Relaxed surfaces of BiCuP2Se6 (R-3)

Miller indices refer to the conventional cell with roughly a = 6.6 Å, c = 42.4 Å. A slab's termination, or an adsorbate's site, needn't be the most stable one. Unless it was free, the lattice is the bulk crystal's, which may come from another functional.

A (0001) slab with H added as an adsorbate (2 Bi, 2 Cu, 1 H, 4 P and 12 Se atoms, net moment 0.7 μB), relaxed in r2SCAN+rVV10 with the first 10 atoms held:
21
Lattice="6.5689 0 0 -3.2845 5.6888 0 0 0 24.752" pbc="T T F"
Se 1.204 2.19 5.975
Se -1.99 3.552 5.975
Se 0.786 5.636 5.975
P 3.284 1.896 6.549
Bi 0 0 7.446
P 3.284 1.896 8.814
Cu 0 3.793 9.094
Se 2.161 0.123 9.543
Se 5.382 1.81 9.543
Se 2.311 3.756 9.543
Se 0.951 1.941 12.644
Se 1.135 5.544 12.64
Se -2.075 3.9 12.651
Cu 3.286 1.899 13.006
P 0.008 3.796 13.577
Bi 3.284 5.687 14.64
Se 2.535 0.138 16.173
Se 5.193 2.151 16.166
Se 2.122 3.45 16.194
P -0.005 3.807 16.683
H -0.012 3.807 18.094

A (0001) slab with H added as an adsorbate (2 Bi, 2 Cu, 1 H, 4 P and 12 Se atoms, net moment 1 μB), relaxed in r2SCAN+rVV10 with the first 10 atoms held:
21
Lattice="6.5689 0 0 -3.2845 5.6888 0 0 0 24.752" pbc="T T F"
Se 1.204 2.19 5.975
Se -1.99 3.552 5.975
Se 0.786 5.636 5.975
P 3.284 1.896 6.549
Bi 0 0 7.446
P 3.284 1.896 8.814
Cu 0 3.793 9.094
Se 2.161 0.123 9.543
Se 5.382 1.81 9.543
Se 2.311 3.756 9.543
Se 4.368 3.801 12.645
Se 1.009 1.974 12.706
Se 0.943 5.665 12.957
P -0.12 3.789 13.287
Cu 3.152 2.034 13.936
P -0.177 3.537 15.519
Bi 3.187 5.377 15.672
Se 4.827 2.004 15.916
Se 1.855 2.817 16.058
Se -0.625 5.294 16.691
H 2.899 5.452 17.47

A (0001) slab (2 Bi, 2 Cu, 4 P and 12 Se atoms), relaxed in r2SCAN+rVV10 with the first 10 atoms held:
20
Lattice="6.5689 0 0 -3.2845 5.6888 0 0 0 24.752" pbc="T T F"
Se 1.204 2.19 5.975
Se -1.99 3.552 5.975
Se 0.786 5.636 5.975
P 3.284 1.896 6.549
Bi 0 0 7.446
P 3.284 1.896 8.814
Cu 0 3.793 9.094
Se 2.161 0.123 9.543
Se 5.382 1.81 9.543
Se 2.311 3.756 9.543
Se 0.982 1.939 12.712
Se -2.094 3.878 12.709
Se 1.122 5.571 12.706
Cu 3.289 1.9 13.184
P 0.003 3.797 13.436
Bi 0.002 0.004 14.796
P 0.002 3.797 15.699
Se 2.5 0.058 16.272
Se 5.274 2.142 16.27
Se 2.082 3.503 16.277

A (0001) slab (2 Bi, 2 Cu, 4 P and 12 Se atoms), relaxed in HSE06+D4 with the first 10 atoms held:
20
Lattice="6.5689 0 0 -3.2845 5.6888 0 0 0 24.752" pbc="T T F"
Se 1.204 2.19 5.975
Se -1.99 3.552 5.975
Se 0.786 5.636 5.975
P 3.284 1.896 6.549
Bi 0 0 7.446
P 3.284 1.896 8.814
Cu 0 3.793 9.094
Se 2.161 0.123 9.543
Se 5.382 1.81 9.543
Se 2.311 3.756 9.543
Se 0.961 1.94 12.574
Se -2.085 3.887 12.574
Se 1.124 5.551 12.574
Cu 3.284 1.896 13.169
P 0 3.793 13.277
Bi 0 0 14.623
P 0 3.793 15.496
Se 2.522 0.065 16.038
Se 5.252 2.151 16.038
Se 2.08 3.472 16.038

A (0001) slab with H added as an adsorbate (2 Bi, 2 Cu, 1 H, 4 P and 12 Se atoms, net moment 1 μB), relaxed in HSE06+D4 with the first 10 atoms held:
21
Lattice="6.5689 0 0 -3.2845 5.6888 0 0 0 24.752" pbc="T T F"
Se 1.204 2.19 5.975
Se -1.99 3.552 5.975
Se 0.786 5.636 5.975
P 3.284 1.896 6.549
Bi 0 0 7.446
P 3.284 1.896 8.814
Cu 0 3.793 9.094
Se 2.161 0.123 9.543
Se 5.382 1.81 9.543
Se 2.311 3.756 9.543
Se 0.929 1.929 12.476
Se -2.071 3.923 12.481
Se 1.156 5.52 12.477
Cu 3.289 1.893 12.856
P 0.004 3.79 13.299
Bi -3.278 5.687 14.518
Se 2.563 0.114 15.902
Se 5.196 2.148 15.909
Se 2.12 3.408 15.895
P 0.011 3.787 16.418
H 0.017 3.793 17.827

A (0001) slab (2 Bi, 2 Cu, 4 P and 12 Se atoms), relaxed in r2SCAN+rVV10:
20
Lattice="6.5689 0 0 -3.2845 5.6888 0 0 0 24.7931" pbc="T T F"
Se 4.273 0.042 7.226
Se 1.184 1.968 7.226
Se 4.396 3.679 7.226
Cu 0 0 7.752
P 3.284 1.896 7.942
Bi 0 3.793 9.308
P 3.284 1.896 10.21
Se 2.002 0.234 10.798
Se 5.365 1.617 10.798
Se 2.486 3.838 10.798
Se 0.798 1.851 13.995
Se -2.081 4.072 13.995
Se 1.283 5.455 13.995
P 0 3.793 14.583
Bi 3.284 1.896 15.485
P 0 3.793 16.851
Cu 0 0 17.041
Se -1.112 2.01 17.567
Se 2.1 3.721 17.567
Se -0.988 5.647 17.567
